Relaxed surfaces of PdGe64 (R-3m)

Miller indices refer to the conventional cell with roughly a = 16.3 Å, c = 20.0 Å. A slab's termination, or an adsorbate's site, needn't be the most stable one. Unless it was free, the lattice is the bulk crystal's, which may come from another functional.

A (10-11) slab (64 Ge and 1 Pd atoms), relaxed in r2SCAN with the first 41 atoms held:
65
Lattice="11.3935 0 0 -0.0107 11.3935 0 0 0 24.3905" pbc="T T F"
Ge 0.321 0.321 5.53
Ge 6.691 1.04 5.819
Ge 1.034 6.692 5.819
Ge 3.859 3.863 5.935
Ge 9.929 9.938 6.472
Ge 5.55 5.556 6.614
Ge 8.471 2.645 6.657
Ge 2.637 8.474 6.657
Ge 10.792 2.214 7.115
Ge 2.204 10.794 7.115
Ge 7.827 4.93 7.333
Ge 4.922 7.831 7.333
Ge 5.019 2.14 7.393
Ge 2.135 5.021 7.393
Ge 10.741 7.742 7.388
Ge 7.732 10.748 7.388
Pd 11.34 11.351 8.092
Ge 3.562 0.677 8.838
Ge 0.674 3.563 8.838
Ge 9.225 6.371 8.842
Ge 6.362 9.231 8.842
Ge 9.122 0.736 8.897
Ge 6.385 3.549 8.857
Ge 3.543 6.389 8.857
Ge 0.728 9.123 8.897
Ge 2.075 2.077 10.239
Ge 7.773 7.78 10.25
Ge 7.792 2.172 10.334
Ge 4.942 4.946 10.276
Ge 10.663 4.978 10.279
Ge 2.164 7.794 10.334
Ge 4.968 10.667 10.279
Ge 10.602 10.612 10.387
Ge 0.674 0.675 11.724
Ge 6.385 0.693 11.71
Ge 3.504 3.507 11.67
Ge 9.255 3.565 11.729
Ge 0.688 6.386 11.71
Ge 6.364 6.37 11.7
Ge 9.165 9.174 11.715
Ge 3.557 9.258 11.729
Ge 4.983 2.154 13.06
Ge 2.149 4.985 13.06
Ge 10.658 7.808 13.08
Ge 7.798 10.666 13.08
Ge 10.669 2.119 13.192
Ge 7.794 4.961 13.219
Ge 4.954 7.798 13.219
Ge 2.109 10.671 13.192
Ge 3.588 0.712 14.622
Ge 9.122 0.755 14.605
Ge 6.336 3.48 14.627
Ge 0.708 3.589 14.622
Ge 3.474 6.34 14.627
Ge 9.164 6.529 14.627
Ge 0.746 9.122 14.605
Ge 6.52 9.171 14.627
Ge 2.956 2.958 15.392
Ge 11.369 5.788 15.408
Ge 9.986 9.995 15.391
Ge 5.777 11.375 15.408
Ge 4.629 4.633 16.109
Ge 7.402 1.758 16.167
Ge 1.751 7.403 16.167
Ge 8.284 8.292 16.215

A (10-11) slab (64 Ge and 1 Pd atoms), relaxed in r2SCAN with the first 40 atoms held:
65
Lattice="11.3935 0 0 -0.0107 11.3935 0 0 0 24.3905" pbc="T T F"
Ge 7.395 1.765 5.75
Ge 1.758 7.397 5.75
Ge 8.274 8.282 5.67
Ge 4.635 4.639 5.824
Ge 2.947 2.95 6.516
Ge 11.354 5.778 6.496
Ge 9.991 10 6.509
Ge 5.767 11.359 6.496
Ge 3.548 0.671 7.237
Ge 0.668 3.549 7.237
Ge 9.131 0.761 7.295
Ge 6.346 3.489 7.304
Ge 3.483 6.349 7.304
Ge 9.137 6.505 7.257
Ge 0.753 9.131 7.295
Ge 6.496 9.143 7.257
Ge 4.942 2.111 8.782
Ge 10.663 2.114 8.751
Ge 2.106 4.944 8.782
Ge 7.802 4.973 8.753
Ge 4.966 7.806 8.753
Ge 10.642 7.796 8.769
Ge 7.786 10.649 8.769
Ge 2.104 10.665 8.751
Ge 0.674 0.675 10.167
Ge 6.385 0.693 10.18
Ge 3.504 3.507 10.22
Ge 9.255 3.565 10.162
Ge 0.688 6.386 10.18
Ge 6.364 6.37 10.191
Ge 9.165 9.174 10.175
Ge 3.557 9.258 10.162
Ge 10.602 10.612 11.503
Ge 7.792 2.172 11.557
Ge 4.942 4.946 11.615
Ge 10.663 4.978 11.612
Ge 2.164 7.794 11.557
Ge 7.773 7.78 11.641
Ge 4.968 10.667 11.612
Ge 2.075 2.077 11.651
Ge 9.091 0.706 12.981
Ge 6.332 3.51 12.954
Ge 3.504 6.335 12.954
Ge 0.697 9.091 12.981
Ge 3.575 0.694 13.137
Ge 0.69 3.575 13.137
Ge 9.213 6.373 13.103
Ge 6.365 9.219 13.103
Pd 11.332 11.343 13.797
Ge 5.032 2.161 14.53
Ge 7.772 4.882 14.497
Ge 2.156 5.034 14.53
Ge 10.738 7.737 14.537
Ge 4.875 7.776 14.497
Ge 7.727 10.745 14.537
Ge 10.776 2.193 14.798
Ge 2.182 10.778 14.798
Ge 8.46 2.635 15.236
Ge 2.628 8.463 15.236
Ge 5.538 5.543 15.291
Ge 9.937 9.946 15.437
Ge 3.864 3.867 15.999
Ge 6.696 1.05 16.099
Ge 1.044 6.697 16.099
Ge 0.314 0.314 16.378

A (10-11) slab with O added as an adsorbate (64 Ge, 1 O and 1 Pd atoms), relaxed in r2SCAN with the first 41 atoms held:
66
Lattice="11.3935 0 0 -0.0107 11.3935 0 0 0 24.3905" pbc="T T F"
Ge 0.321 0.321 5.53
Ge 6.691 1.04 5.819
Ge 1.034 6.692 5.819
Ge 3.859 3.863 5.935
Ge 9.929 9.938 6.472
Ge 5.55 5.556 6.614
Ge 8.471 2.645 6.657
Ge 2.637 8.474 6.657
Ge 10.792 2.214 7.115
Ge 2.204 10.794 7.115
Ge 7.827 4.93 7.333
Ge 4.922 7.831 7.333
Ge 5.019 2.14 7.393
Ge 2.135 5.021 7.393
Ge 10.741 7.742 7.388
Ge 7.732 10.748 7.388
Pd 11.34 11.351 8.092
Ge 3.562 0.677 8.838
Ge 0.674 3.563 8.838
Ge 9.225 6.371 8.842
Ge 6.362 9.231 8.842
Ge 9.122 0.736 8.897
Ge 6.385 3.549 8.857
Ge 3.543 6.389 8.857
Ge 0.728 9.123 8.897
Ge 2.075 2.077 10.239
Ge 7.773 7.78 10.25
Ge 7.792 2.172 10.334
Ge 4.942 4.946 10.276
Ge 10.663 4.978 10.279
Ge 2.164 7.794 10.334
Ge 4.968 10.667 10.279
Ge 10.602 10.612 10.387
Ge 0.674 0.675 11.724
Ge 6.385 0.693 11.71
Ge 3.504 3.507 11.67
Ge 9.255 3.565 11.729
Ge 0.688 6.386 11.71
Ge 6.364 6.37 11.7
Ge 9.165 9.174 11.715
Ge 3.557 9.258 11.729
Ge 4.907 2.11 13.095
Ge 2.105 4.909 13.095
Ge 10.644 7.795 13.085
Ge 7.785 10.652 13.085
Ge 10.675 2.143 13.202
Ge 7.833 4.988 13.18
Ge 4.98 7.838 13.18
Ge 2.133 10.677 13.202
Ge 6.523 3.361 14.54
Ge 3.355 6.526 14.54
Ge 9.123 0.74 14.586
Ge 9.171 6.517 14.637
Ge 0.731 9.124 14.586
Ge 6.509 9.177 14.637
Ge 3.479 0.794 14.661
Ge 0.791 3.48 14.661
Ge 4.629 4.633 15.425
Ge 11.328 5.655 15.377
Ge 9.97 9.98 15.38
Ge 5.645 11.334 15.377
Ge 7.372 1.635 16.19
Ge 1.628 7.373 16.19
Ge 8.266 8.274 16.221
Ge 2.324 2.326 16.426
O 3.629 3.633 16.437

A (10-11) slab with O added as an adsorbate (64 Ge, 1 O and 1 Pd atoms), relaxed in r2SCAN with the first 40 atoms held:
66
Lattice="11.3935 0 0 -0.0107 11.3935 0 0 0 24.3905" pbc="T T F"
Ge 7.395 1.765 5.75
Ge 1.758 7.397 5.75
Ge 8.274 8.282 5.67
Ge 4.635 4.639 5.824
Ge 2.947 2.95 6.516
Ge 11.354 5.778 6.496
Ge 9.991 10 6.509
Ge 5.767 11.359 6.496
Ge 3.548 0.671 7.237
Ge 0.668 3.549 7.237
Ge 9.131 0.761 7.295
Ge 6.346 3.489 7.304
Ge 3.483 6.349 7.304
Ge 9.137 6.505 7.257
Ge 0.753 9.131 7.295
Ge 6.496 9.143 7.257
Ge 4.942 2.111 8.782
Ge 10.663 2.114 8.751
Ge 2.106 4.944 8.782
Ge 7.802 4.973 8.753
Ge 4.966 7.806 8.753
Ge 10.642 7.796 8.769
Ge 7.786 10.649 8.769
Ge 2.104 10.665 8.751
Ge 0.674 0.675 10.167
Ge 6.385 0.693 10.18
Ge 3.504 3.507 10.22
Ge 9.255 3.565 10.162
Ge 0.688 6.386 10.18
Ge 6.364 6.37 10.191
Ge 9.165 9.174 10.175
Ge 3.557 9.258 10.162
Ge 10.602 10.612 11.503
Ge 7.792 2.172 11.557
Ge 4.942 4.946 11.615
Ge 10.663 4.978 11.612
Ge 2.164 7.794 11.557
Ge 7.773 7.78 11.641
Ge 4.968 10.667 11.612
Ge 2.075 2.077 11.651
Ge 9.106 0.724 12.987
Ge 6.381 3.595 12.987
Ge 3.589 6.384 12.987
Ge 0.715 9.107 12.987
Ge 3.548 0.652 13.097
Ge 0.648 3.549 13.097
Ge 9.203 6.342 13.111
Ge 6.333 9.209 13.111
Pd 11.334 11.345 13.798
Ge 5.151 1.983 14.432
Ge 1.978 5.153 14.432
Ge 7.685 4.995 14.547
Ge 4.988 7.69 14.547
Ge 10.734 7.751 14.514
Ge 7.741 10.741 14.514
Ge 10.774 2.196 14.792
Ge 2.186 10.776 14.792
Ge 8.496 2.765 15.207
Ge 2.757 8.498 15.207
Ge 3.853 3.857 15.326
Ge 9.939 9.948 15.431
Ge 6.816 1.083 16.11
Ge 1.076 6.817 16.11
O 4.847 4.852 16.348
Ge 6.155 6.161 16.32
Ge 0.328 0.328 16.371

A (10-11) slab with S added as an adsorbate (64 Ge, 1 Pd and 1 S atoms), relaxed in r2SCAN with the first 40 atoms held:
66
Lattice="11.3935 0 0 -0.0107 11.3935 0 0 0 24.3905" pbc="T T F"
Ge 7.395 1.765 5.75
Ge 1.758 7.397 5.75
Ge 8.274 8.282 5.67
Ge 4.635 4.639 5.824
Ge 2.947 2.95 6.516
Ge 11.354 5.778 6.496
Ge 9.991 10 6.509
Ge 5.767 11.359 6.496
Ge 3.548 0.671 7.237
Ge 0.668 3.549 7.237
Ge 9.131 0.761 7.295
Ge 6.346 3.489 7.304
Ge 3.483 6.349 7.304
Ge 9.137 6.505 7.257
Ge 0.753 9.131 7.295
Ge 6.496 9.143 7.257
Ge 4.942 2.111 8.782
Ge 10.663 2.114 8.751
Ge 2.106 4.944 8.782
Ge 7.802 4.973 8.753
Ge 4.966 7.806 8.753
Ge 10.642 7.796 8.769
Ge 7.786 10.649 8.769
Ge 2.104 10.665 8.751
Ge 0.674 0.675 10.167
Ge 6.385 0.693 10.18
Ge 3.504 3.507 10.22
Ge 9.255 3.565 10.162
Ge 0.688 6.386 10.18
Ge 6.364 6.37 10.191
Ge 9.165 9.174 10.175
Ge 3.557 9.258 10.162
Ge 10.602 10.612 11.503
Ge 7.792 2.172 11.557
Ge 4.942 4.946 11.615
Ge 10.663 4.978 11.612
Ge 2.164 7.794 11.557
Ge 7.773 7.78 11.641
Ge 4.968 10.667 11.612
Ge 2.075 2.077 11.651
Ge 9.091 0.722 12.991
Ge 6.371 3.532 12.957
Ge 3.527 6.374 12.957
Ge 0.714 9.092 12.991
Ge 3.575 0.681 13.127
Ge 0.678 3.576 13.127
Ge 9.223 6.375 13.11
Ge 6.367 9.229 13.11
Pd 11.327 11.338 13.776
Ge 5.136 2.052 14.49
Ge 7.794 4.859 14.478
Ge 2.047 5.138 14.49
Ge 10.748 7.744 14.544
Ge 4.852 7.798 14.478
Ge 7.733 10.755 14.544
Ge 10.773 2.184 14.776
Ge 2.174 10.775 14.776
Ge 8.494 2.654 15.308
Ge 2.646 8.496 15.308
Ge 9.947 9.956 15.426
Ge 3.995 3.998 15.481
Ge 5.724 5.73 15.491
Ge 6.738 1.03 16.167
Ge 1.024 6.739 16.167
Ge 0.327 0.327 16.362
S 4.889 4.893 17.401

A (10-11) slab with S added as an adsorbate (64 Ge, 1 Pd and 1 S atoms), relaxed in r2SCAN with the first 41 atoms held:
66
Lattice="11.3935 0 0 -0.0107 11.3935 0 0 0 24.3905" pbc="T T F"
Ge 0.321 0.321 5.53
Ge 6.691 1.04 5.819
Ge 1.034 6.692 5.819
Ge 3.859 3.863 5.935
Ge 9.929 9.938 6.472
Ge 5.55 5.556 6.614
Ge 8.471 2.645 6.657
Ge 2.637 8.474 6.657
Ge 10.792 2.214 7.115
Ge 2.204 10.794 7.115
Ge 7.827 4.93 7.333
Ge 4.922 7.831 7.333
Ge 5.019 2.14 7.393
Ge 2.135 5.021 7.393
Ge 10.741 7.742 7.388
Ge 7.732 10.748 7.388
Pd 11.34 11.351 8.092
Ge 3.562 0.677 8.838
Ge 0.674 3.563 8.838
Ge 9.225 6.371 8.842
Ge 6.362 9.231 8.842
Ge 9.122 0.736 8.897
Ge 6.385 3.549 8.857
Ge 3.543 6.389 8.857
Ge 0.728 9.123 8.897
Ge 2.075 2.077 10.239
Ge 7.773 7.78 10.25
Ge 7.792 2.172 10.334
Ge 4.942 4.946 10.276
Ge 10.663 4.978 10.279
Ge 2.164 7.794 10.334
Ge 4.968 10.667 10.279
Ge 10.602 10.612 10.387
Ge 0.674 0.675 11.724
Ge 6.385 0.693 11.71
Ge 3.504 3.507 11.67
Ge 9.255 3.565 11.729
Ge 0.688 6.386 11.71
Ge 6.364 6.37 11.7
Ge 9.165 9.174 11.715
Ge 3.557 9.258 11.729
Ge 4.965 2.115 13.066
Ge 2.111 4.967 13.066
Ge 10.651 7.796 13.079
Ge 7.786 10.658 13.079
Ge 10.659 2.117 13.198
Ge 7.81 4.965 13.208
Ge 4.958 7.815 13.208
Ge 2.107 10.661 13.198
Ge 3.613 0.685 14.605
Ge 9.113 0.738 14.604
Ge 6.454 3.375 14.587
Ge 0.681 3.613 14.605
Ge 3.369 6.457 14.587
Ge 9.157 6.53 14.637
Ge 0.73 9.114 14.604
Ge 6.521 9.163 14.637
Ge 9.961 9.97 15.381
Ge 11.327 5.774 15.463
Ge 5.764 11.332 15.463
Ge 2.776 2.779 15.581
Ge 4.504 4.508 15.58
Ge 7.423 1.707 16.232
Ge 1.7 7.425 16.232
Ge 8.261 8.269 16.236
S 3.605 3.609 17.497

A (10-11) slab (64 Ge and 1 Pd atoms), relaxed in r2SCAN with the first 41 atoms held:
65
Lattice="11.3935 0 0 -0.0107 11.3935 0 0 0 24.3905" pbc="T T F"
Ge 0.321 0.321 5.53
Ge 6.691 1.04 5.819
Ge 1.034 6.692 5.819
Ge 3.859 3.863 5.935
Ge 9.929 9.938 6.472
Ge 5.55 5.556 6.614
Ge 8.471 2.645 6.657
Ge 2.637 8.474 6.657
Ge 10.792 2.214 7.115
Ge 2.204 10.794 7.115
Ge 7.827 4.93 7.333
Ge 4.922 7.831 7.333
Ge 5.019 2.14 7.393
Ge 2.135 5.021 7.393
Ge 10.741 7.742 7.388
Ge 7.732 10.748 7.388
Pd 11.34 11.351 8.092
Ge 3.562 0.677 8.838
Ge 0.674 3.563 8.838
Ge 9.225 6.371 8.842
Ge 6.362 9.231 8.842
Ge 9.122 0.736 8.897
Ge 6.385 3.549 8.857
Ge 3.543 6.389 8.857
Ge 0.728 9.123 8.897
Ge 2.075 2.077 10.239
Ge 7.773 7.78 10.25
Ge 7.792 2.172 10.334
Ge 4.942 4.946 10.276
Ge 10.663 4.978 10.279
Ge 2.164 7.794 10.334
Ge 4.968 10.667 10.279
Ge 10.602 10.612 10.387
Ge 0.674 0.675 11.724
Ge 6.385 0.693 11.71
Ge 3.504 3.507 11.67
Ge 9.255 3.565 11.729
Ge 0.688 6.386 11.71
Ge 6.364 6.37 11.7
Ge 9.165 9.174 11.715
Ge 3.557 9.258 11.729
Ge 4.929 2.105 13.063
Ge 2.1 4.931 13.063
Ge 10.647 7.794 13.081
Ge 7.784 10.654 13.081
Ge 10.677 2.127 13.213
Ge 7.808 4.979 13.202
Ge 4.971 7.812 13.202
Ge 2.117 10.679 13.213
Ge 9.115 0.737 14.595
Ge 3.494 0.817 14.636
Ge 6.422 3.407 14.577
Ge 0.814 3.495 14.636
Ge 3.401 6.425 14.577
Ge 9.177 6.512 14.635
Ge 0.728 9.115 14.595
Ge 6.504 9.183 14.635
Ge 4.27 4.274 15.374
Ge 11.346 5.66 15.397
Ge 9.963 9.972 15.383
Ge 5.649 11.351 15.397
Ge 7.366 1.675 16.181
Ge 2.575 2.577 16.221
Ge 1.668 7.368 16.181
Ge 8.265 8.272 16.223

A (10-11) slab (64 Ge and 1 Pd atoms), relaxed in r2SCAN with the first 40 atoms held:
65
Lattice="11.3935 0 0 -0.0107 11.3935 0 0 0 24.3905" pbc="T T F"
Ge 7.395 1.765 5.75
Ge 1.758 7.397 5.75
Ge 8.274 8.282 5.67
Ge 4.635 4.639 5.824
Ge 2.947 2.95 6.516
Ge 11.354 5.778 6.496
Ge 9.991 10 6.509
Ge 5.767 11.359 6.496
Ge 3.548 0.671 7.237
Ge 0.668 3.549 7.237
Ge 9.131 0.761 7.295
Ge 6.346 3.489 7.304
Ge 3.483 6.349 7.304
Ge 9.137 6.505 7.257
Ge 0.753 9.131 7.295
Ge 6.496 9.143 7.257
Ge 4.942 2.111 8.782
Ge 10.663 2.114 8.751
Ge 2.106 4.944 8.782
Ge 7.802 4.973 8.753
Ge 4.966 7.806 8.753
Ge 10.642 7.796 8.769
Ge 7.786 10.649 8.769
Ge 2.104 10.665 8.751
Ge 0.674 0.675 10.167
Ge 6.385 0.693 10.18
Ge 3.504 3.507 10.22
Ge 9.255 3.565 10.162
Ge 0.688 6.386 10.18
Ge 6.364 6.37 10.191
Ge 9.165 9.174 10.175
Ge 3.557 9.258 10.162
Ge 10.602 10.612 11.503
Ge 7.792 2.172 11.557
Ge 4.942 4.946 11.615
Ge 10.663 4.978 11.612
Ge 2.164 7.794 11.557
Ge 7.773 7.78 11.641
Ge 4.968 10.667 11.612
Ge 2.075 2.077 11.651
Ge 9.103 0.718 12.979
Ge 6.383 3.568 12.957
Ge 3.562 6.387 12.957
Ge 0.71 9.103 12.979
Ge 3.559 0.681 13.12
Ge 0.678 3.559 13.12
Ge 9.204 6.361 13.122
Ge 6.352 9.21 13.122
Pd 11.337 11.348 13.798
Ge 5.104 2.077 14.482
Ge 7.669 4.974 14.515
Ge 2.073 5.106 14.482
Ge 4.967 7.674 14.515
Ge 10.742 7.753 14.524
Ge 7.743 10.749 14.524
Ge 10.767 2.2 14.79
Ge 2.19 10.769 14.79
Ge 8.485 2.762 15.239
Ge 2.754 8.488 15.239
Ge 4.223 4.227 15.271
Ge 9.944 9.953 15.435
Ge 6.783 1.083 16.109
Ge 5.914 5.919 16.102
Ge 1.076 6.784 16.109
Ge 0.324 0.325 16.374

A (10-11) slab (64 Ge and 1 Pd atoms), relaxed in HSE06+D4 with the first 40 atoms held:
65
Lattice="11.3935 0 0 -0.0107 11.3935 0 0 0 24.3905" pbc="T T F"
Ge 7.395 1.765 5.75
Ge 1.758 7.397 5.75
Ge 8.274 8.282 5.67
Ge 4.635 4.639 5.824
Ge 2.947 2.95 6.516
Ge 11.354 5.778 6.496
Ge 9.991 10 6.509
Ge 5.767 11.359 6.496
Ge 3.548 0.671 7.237
Ge 0.668 3.549 7.237
Ge 9.131 0.761 7.295
Ge 6.346 3.489 7.304
Ge 3.483 6.349 7.304
Ge 9.137 6.505 7.257
Ge 0.753 9.131 7.295
Ge 6.496 9.143 7.257
Ge 4.942 2.111 8.782
Ge 10.663 2.114 8.751
Ge 2.106 4.944 8.782
Ge 7.802 4.973 8.753
Ge 4.966 7.806 8.753
Ge 10.642 7.796 8.769
Ge 7.786 10.649 8.769
Ge 2.104 10.665 8.751
Ge 0.674 0.675 10.167
Ge 6.385 0.693 10.18
Ge 3.504 3.507 10.22
Ge 9.255 3.565 10.162
Ge 0.688 6.386 10.18
Ge 6.364 6.37 10.191
Ge 9.165 9.174 10.175
Ge 3.557 9.258 10.162
Ge 10.602 10.612 11.503
Ge 7.792 2.172 11.557
Ge 4.942 4.946 11.615
Ge 10.663 4.978 11.612
Ge 2.164 7.794 11.557
Ge 7.773 7.78 11.641
Ge 4.968 10.667 11.612
Ge 2.075 2.077 11.651
Ge 9.117 0.708 12.934
Ge 6.383 3.568 12.936
Ge 3.562 6.387 12.936
Ge 0.699 9.118 12.934
Ge 3.561 0.677 13.098
Ge 0.673 3.562 13.098
Ge 9.209 6.366 13.1
Ge 6.357 9.215 13.1
Pd 11.374 11.384 13.741
Ge 5.111 2.066 14.449
Ge 2.061 5.113 14.449
Ge 7.663 4.989 14.477
Ge 4.982 7.668 14.477
Ge 10.756 7.756 14.478
Ge 7.746 10.763 14.478
Ge 10.742 2.201 14.728
Ge 2.191 10.744 14.728
Ge 8.478 2.783 15.219
Ge 4.212 4.216 15.222
Ge 2.775 8.48 15.219
Ge 9.948 9.957 15.369
Ge 6.783 1.074 16.091
Ge 5.907 5.912 16.066
Ge 1.068 6.784 16.091
Ge 0.329 0.329 16.348

A (10-11) slab with S added as an adsorbate (64 Ge, 1 Pd and 1 S atoms), relaxed in HSE06+D4 with the first 40 atoms held:
66
Lattice="11.3935 0 0 -0.0107 11.3935 0 0 0 24.3905" pbc="T T F"
Ge 7.395 1.765 5.75
Ge 1.758 7.397 5.75
Ge 8.274 8.282 5.67
Ge 4.635 4.639 5.824
Ge 2.947 2.95 6.516
Ge 11.354 5.778 6.496
Ge 9.991 10 6.509
Ge 5.767 11.359 6.496
Ge 3.548 0.671 7.237
Ge 0.668 3.549 7.237
Ge 9.131 0.761 7.295
Ge 6.346 3.489 7.304
Ge 3.483 6.349 7.304
Ge 9.137 6.505 7.257
Ge 0.753 9.131 7.295
Ge 6.496 9.143 7.257
Ge 4.942 2.111 8.782
Ge 10.663 2.114 8.751
Ge 2.106 4.944 8.782
Ge 7.802 4.973 8.753
Ge 4.966 7.806 8.753
Ge 10.642 7.796 8.769
Ge 7.786 10.649 8.769
Ge 2.104 10.665 8.751
Ge 0.674 0.675 10.167
Ge 6.385 0.693 10.18
Ge 3.504 3.507 10.22
Ge 9.255 3.565 10.162
Ge 0.688 6.386 10.18
Ge 6.364 6.37 10.191
Ge 9.165 9.174 10.175
Ge 3.557 9.258 10.162
Ge 10.602 10.612 11.503
Ge 7.792 2.172 11.557
Ge 4.942 4.946 11.615
Ge 10.663 4.978 11.612
Ge 2.164 7.794 11.557
Ge 7.773 7.78 11.641
Ge 4.968 10.667 11.612
Ge 2.075 2.077 11.651
Ge 9.119 0.718 12.938
Ge 6.374 3.532 12.941
Ge 3.526 6.377 12.941
Ge 0.71 9.12 12.938
Ge 3.575 0.675 13.101
Ge 0.672 3.576 13.101
Ge 9.237 6.388 13.086
Ge 6.379 9.243 13.086
Pd 0.001 0.001 13.722
Ge 7.807 4.881 14.442
Ge 4.874 7.812 14.442
Ge 5.139 2.039 14.451
Ge 2.034 5.141 14.451
Ge 10.769 7.759 14.49
Ge 7.749 10.777 14.49
Ge 10.765 2.194 14.743
Ge 2.184 10.767 14.743
Ge 8.494 2.681 15.273
Ge 2.673 8.496 15.273
Ge 3.997 4.001 15.392
Ge 5.723 5.728 15.407
Ge 9.961 9.97 15.354
Ge 6.74 1.029 16.139
Ge 1.022 6.741 16.139
Ge 0.327 0.327 16.355
S 4.883 4.887 17.309

A (10-11) slab (64 Ge and 1 Pd atoms), relaxed in r2SCAN with the first 32 atoms held:
65
Lattice="11.3935 0 0 -0.0107 11.3935 0 0 0 24.3905" pbc="T T F"
Ge 3.562 0.677 10.088
Ge 9.122 0.736 10.147
Ge 6.385 3.549 10.107
Ge 0.674 3.563 10.088
Ge 3.543 6.389 10.107
Ge 9.225 6.371 10.092
Ge 0.728 9.123 10.147
Ge 6.362 9.231 10.092
Ge 2.075 2.077 11.489
Ge 4.942 4.946 11.526
Ge 10.663 4.978 11.529
Ge 7.773 7.78 11.5
Ge 4.968 10.667 11.529
Ge 7.792 2.172 11.584
Ge 2.164 7.794 11.584
Ge 10.602 10.612 11.637
Ge 3.504 3.507 12.92
Ge 6.364 6.37 12.95
Ge 0.674 0.675 12.974
Ge 6.385 0.693 12.96
Ge 9.255 3.565 12.979
Ge 0.688 6.386 12.96
Ge 9.165 9.174 12.965
Ge 3.557 9.258 12.979
Ge 4.942 2.111 14.358
Ge 10.663 2.114 14.39
Ge 2.106 4.944 14.358
Ge 7.802 4.973 14.388
Ge 4.966 7.806 14.388
Ge 10.642 7.796 14.371
Ge 7.786 10.649 14.371
Ge 2.104 10.665 14.39
Ge 0.321 0.321 6.78
Ge 6.691 1.04 7.069
Ge 1.034 6.692 7.069
Ge 3.859 3.863 7.185
Ge 9.929 9.938 7.722
Ge 8.471 2.645 7.907
Ge 5.55 5.556 7.864
Ge 2.637 8.474 7.907
Ge 10.792 2.214 8.365
Ge 2.204 10.794 8.365
Ge 5.019 2.14 8.643
Ge 7.827 4.93 8.582
Ge 2.135 5.021 8.643
Ge 10.741 7.742 8.638
Ge 4.922 7.831 8.582
Ge 7.732 10.748 8.638
Pd 11.34 11.351 9.342
Ge 9.131 0.761 15.845
Ge 6.346 3.489 15.836
Ge 3.483 6.349 15.836
Ge 0.753 9.131 15.845
Ge 3.548 0.671 15.904
Ge 0.668 3.549 15.904
Ge 9.137 6.505 15.883
Ge 6.496 9.143 15.883
Ge 2.947 2.95 16.624
Ge 11.354 5.778 16.644
Ge 9.991 10 16.632
Ge 5.767 11.359 16.644
Ge 4.635 4.639 17.316
Ge 7.395 1.765 17.391
Ge 1.758 7.397 17.391
Ge 8.274 8.282 17.471

A (10-11) slab (64 Ge and 1 Pd atoms), relaxed in r2SCAN:
65
Lattice="11.3935 0 0 -0.0107 11.3935 0 0 0 24.2819" pbc="T T F"
Ge 3.074 0.265 6.868
Ge 0.263 3.074 6.868
Ge 6.734 3.964 6.997
Ge 3.958 6.738 6.997
Ge 8.5 5.595 7.698
Ge 5.587 8.506 7.698
Ge 9.962 1.458 7.776
Ge 1.449 9.964 7.776
Ge 2.085 2.087 8.326
Ge 10.692 4.804 8.426
Ge 4.794 10.697 8.426
Ge 10.621 10.631 8.475
Ge 7.772 2.262 8.57
Ge 5.07 5.075 8.563
Ge 2.255 7.774 8.57
Ge 7.749 7.756 8.563
Ge 6.351 0.642 9.837
Ge 3.524 3.527 9.775
Ge 0.636 6.351 9.837
Ge 0.77 0.771 9.938
Ge 9.196 9.205 9.967
Ge 9.192 3.633 10.084
Ge 3.624 9.195 10.084
Ge 6.385 6.391 10.187
Ge 4.922 2.091 11.269
Ge 2.087 4.923 11.269
Ge 10.623 7.719 11.359
Ge 7.709 10.63 11.359
Ge 10.63 2.278 11.503
Ge 2.268 10.632 11.503
Ge 7.842 5.023 11.574
Ge 5.016 7.846 11.574
Pd 11.362 11.372 12.141
Ge 6.324 3.505 12.708
Ge 3.499 6.328 12.708
Ge 9.072 0.719 12.779
Ge 0.71 9.073 12.779
Ge 3.631 0.721 12.923
Ge 0.717 3.632 12.923
Ge 9.253 6.427 13.013
Ge 6.419 9.259 13.013
Ge 4.956 4.96 14.095
Ge 7.716 2.156 14.198
Ge 2.149 7.718 14.198
Ge 2.144 2.146 14.315
Ge 10.57 10.58 14.344
Ge 10.705 4.999 14.445
Ge 4.989 10.709 14.445
Ge 7.816 7.823 14.507
Ge 3.592 3.595 15.719
Ge 9.085 3.577 15.712
Ge 6.27 6.276 15.719
Ge 3.568 9.089 15.712
Ge 0.719 0.72 15.807
Ge 6.546 0.654 15.856
Ge 0.648 6.546 15.856
Ge 9.255 9.264 15.956
Ge 9.891 1.387 16.506
Ge 1.378 9.893 16.506
Ge 5.753 2.845 16.584
Ge 2.84 5.755 16.584
Ge 7.382 4.613 17.285
Ge 4.606 7.386 17.285
Ge 11.078 8.276 17.414
Ge 8.266 11.085 17.414
